Relaxed structures: Fm-3m ZrB12(100) on P42/nmc ZrO2(001)

1 cell of ZrB12(100) on 2 of ZrO2(001), with [01-1] along [110]; the film is strained by −2.7% and −2.7% in the plane and +1.4% along its normal. The learned potential PET-MAD placed the film on the substrate, for up to three pairs of terminations. DFT then relaxed up to 6 Å on each side of the interface, with the rest of the substrate held and the rest of the film rigid, and the same atoms of each slab alone.

The interface (36 B, 28 O and 17 Zr atoms), relaxed in r2SCAN+rVV10:
81
Lattice="3.5958 3.5958 0 -3.5958 3.5958 0 0 0 43.2" pbc="T T F"
O -1.817 3.603 7.124
O 1.779 3.603 7.124
Zr 1.781 1.804 8.072
Zr 1.781 5.4 8.072
O -0.016 1.808 9.009
O -0.016 5.404 9.009
O -1.815 3.605 9.741
O 1.781 3.605 9.741
Zr -0.019 3.597 10.711
Zr 3.577 3.597 10.711
O -0.007 1.799 11.717
O -0.007 5.395 11.717
O -1.8 3.596 12.321
O 1.796 3.596 12.321
Zr -1.798 1.798 13.331
Zr 1.798 1.798 13.331
O 0 1.798 14.372
O 0 5.394 14.372
O -1.798 3.596 14.89
O 1.798 3.596 14.89
Zr 0 0 15.931
Zr 0 3.596 15.931
O 0 1.798 16.973
O 0 5.394 16.973
O -1.798 3.596 17.491
O 1.798 3.596 17.491
Zr -1.798 1.798 18.532
Zr 1.798 1.798 18.532
O 0.002 5.404 19.549
O 0.002 1.783 19.567
O -1.788 3.592 20.097
O 1.808 3.589 20.141
Zr -0.013 3.565 21.091
Zr -3.575 3.588 21.181
O 0.136 5.312 22.12
O 0.086 1.85 22.173
O -1.845 3.554 22.744
O 2.115 3.518 22.835
Zr -1.737 1.762 23.722
Zr -1.653 5.33 23.765
O 0.117 4.444 24.422
O 0.093 1.519 24.664
B 0.143 4.952 25.782
B 0.166 0.847 25.924
B -2.612 2.869 26.104
B -0.698 6.426 26.157
B 0.139 3.858 27.062
B 0.142 1.952 27.177
B -1.291 2.94 27.233
B 1.574 2.944 27.234
B -1.079 1.725 28.508
B 1.36 1.727 28.513
B -1.026 4.168 28.484
B 1.307 4.169 28.487
Zr 0.142 6.56 28.65
B 0.14 1.697 29.767
B -1.079 2.952 29.783
B 1.356 2.951 29.791
B 0.141 4.196 29.773
B 0.137 0.59 31.009
B -2.232 2.958 31.005
B 2.507 2.954 31.01
B 0.14 5.323 31.006
Zr 0.144 2.961 32.243
B -2.246 4.15 32.285
B 2.53 4.198 32.268
B -1.061 5.311 32.269
B 1.347 5.362 32.286
B 2.479 2.957 33.491
B 0.123 0.595 33.557
B -2.243 2.958 33.581
B 0.123 5.319 33.56
B 1.301 2.955 34.666
B 0.104 1.696 34.849
B 0.106 4.213 34.849
B -1.2 2.954 34.921
Zr 0.099 6.552 35.711
B -1.166 1.573 35.967
B -1.162 4.341 35.963
B 1.332 2.028 36.134
B 1.336 3.879 36.135

The strained slab of Fm-3m ZrB12(100) alone (36 B and 3 Zr atoms), relaxed in r2SCAN+rVV10:
39
Lattice="3.5958 3.5958 0 -3.5958 3.5958 0 0 0 23.04" pbc="T T F"
B 2.396 2.919 6.549
B -3.42 3.75 6.535
B 0.176 5.685 6.534
B -2.042 2.919 6.563
B -0.736 2.919 7.466
B 1.091 2.92 7.456
B 0.181 1.487 7.593
B 0.181 4.352 7.592
B -1.03 1.711 8.854
B 1.398 1.729 8.853
B -1.03 4.129 8.853
B 1.399 4.11 8.853
Zr 0.187 6.515 9.123
B -1.084 2.92 10.113
B 1.442 2.919 10.126
B 0.182 1.723 10.173
B 0.183 4.116 10.172
B 0.18 0.554 11.371
B -2.188 2.921 11.366
B 2.551 2.918 11.371
B 0.183 5.286 11.368
Zr 0.187 2.924 12.605
B -2.203 4.114 12.647
B 2.574 4.162 12.63
B -1.017 5.275 12.631
B 1.391 5.326 12.647
B 0.166 0.559 13.918
B -2.199 2.922 13.943
B 2.523 2.921 13.852
B 0.166 5.283 13.921
B 1.345 2.919 15.028
B 0.148 1.66 15.211
B 0.15 4.177 15.211
B -1.156 2.918 15.282
Zr 0.143 6.516 16.073
B -1.122 1.537 16.328
B -1.119 4.305 16.325
B 1.375 1.992 16.496
B 1.38 3.843 16.497

The interface (36 B, 28 O and 17 Zr atoms), relaxed in r2SCAN+rVV10:
81
Lattice="3.5958 3.5958 0 -3.5958 3.5958 0 0 0 43.2" pbc="T T F"
O -1.817 3.603 6.991
O 1.779 3.603 6.991
Zr 1.781 1.804 7.938
Zr 1.781 5.4 7.938
O -0.016 1.808 8.876
O -0.016 5.404 8.876
O -1.815 3.605 9.608
O 1.781 3.605 9.608
Zr -0.019 3.597 10.578
Zr 3.577 3.597 10.578
O -0.007 1.799 11.583
O -0.007 5.395 11.583
O -1.8 3.596 12.188
O 1.796 3.596 12.188
Zr -1.798 1.798 13.197
Zr 1.798 1.798 13.197
O 0 1.798 14.239
O 0 5.394 14.239
O -1.798 3.596 14.757
O 1.798 3.596 14.757
Zr 0 0 15.798
Zr 0 3.596 15.798
O 0 1.798 16.839
O 0 5.394 16.839
O -1.798 3.596 17.358
O 1.798 3.596 17.358
Zr -1.798 1.798 18.399
Zr 1.798 1.798 18.399
O -0.012 5.157 19.333
O 0.02 1.786 19.47
O 1.857 3.548 19.956
O -1.888 3.429 20.092
Zr 0.04 3.61 20.914
Zr -0.052 0.074 21.135
O -0.491 5.341 21.818
O -0.091 1.917 22.104
O 1.708 3.762 22.637
O -2.332 3.489 22.94
Zr 1.723 1.861 23.454
Zr -1.793 1.802 23.922
O -0.24 4.915 24.443
O 0.133 2.157 24.737
B 0.61 2.472 26.118
B 1.941 3.656 26.217
B -2.074 2.384 26.339
B -3.383 3.483 26.341
Zr -0.649 4.797 26.572
B 0.588 1.224 27.391
B -0.689 2.513 27.388
B 1.633 4.828 27.601
B 2.858 3.652 27.701
B -1.952 4.796 28.737
B -0.723 3.537 28.758
B 0.48 4.796 28.828
B -0.742 6.052 28.872
B -1.946 3.59 30.049
B 1.595 2.354 30.081
B 0.435 3.549 30.077
B 0.484 5.997 30.105
Zr -0.771 1.173 30.161
B -0.755 3.549 31.368
B -1.987 4.775 31.363
B 0.472 4.776 31.369
B -0.757 6.002 31.365
B 0.494 1.178 32.598
B -0.755 2.382 32.574
B 2.841 3.569 32.575
B 1.593 4.774 32.598
Zr -0.755 4.774 33.643
B -1.976 2.369 33.87
B 0.465 2.37 33.87
B -3.127 3.586 33.87
B 1.617 3.585 33.871
B -0.757 2.615 35.109
B 2.84 3.338 35.105
B 0.149 1.18 35.281
B 1.938 4.774 35.281
B -0.757 3.95 36.132
B -0.751 5.599 36.124
B -2.143 4.776 36.192
B 0.636 4.768 36.19

The strained slab of Fm-3m ZrB12(100) alone (36 B and 3 Zr atoms), relaxed in r2SCAN+rVV10:
39
Lattice="3.5958 3.5958 0 -3.5958 3.5958 0 0 0 23.04" pbc="T T F"
B 0.591 2.16 6.514
B -3.007 3.919 6.514
B -1.912 2.646 6.725
B 1.686 3.434 6.724
Zr -0.661 4.838 6.945
B 1.647 4.838 7.722
B -0.626 2.492 7.798
B 2.969 3.588 7.799
B 0.546 1.242 7.99
B -0.601 3.594 9.095
B -1.842 4.838 9.149
B 0.635 4.838 9.072
B -0.601 6.082 9.096
B 1.808 2.479 10.393
B -1.785 3.6 10.393
B 0.627 3.65 10.374
B 0.628 6.025 10.374
Zr -0.592 1.241 10.49
B -0.583 3.611 11.678
B -1.815 4.837 11.673
B 0.645 4.838 11.678
B -0.584 6.065 11.675
B 0.666 1.241 12.908
B -0.582 2.445 12.884
B 3.013 3.632 12.885
B 1.765 4.837 12.908
Zr -0.582 4.837 13.953
B -1.804 2.431 14.18
B 0.638 2.432 14.18
B -2.955 3.649 14.18
B 1.79 3.648 14.18
B -0.585 2.677 15.418
B 3.013 3.401 15.415
B 0.321 1.243 15.59
B 2.11 4.837 15.591
B -0.585 4.013 16.442
B -0.579 5.662 16.434
B -1.971 4.839 16.502
B 0.808 4.831 16.5
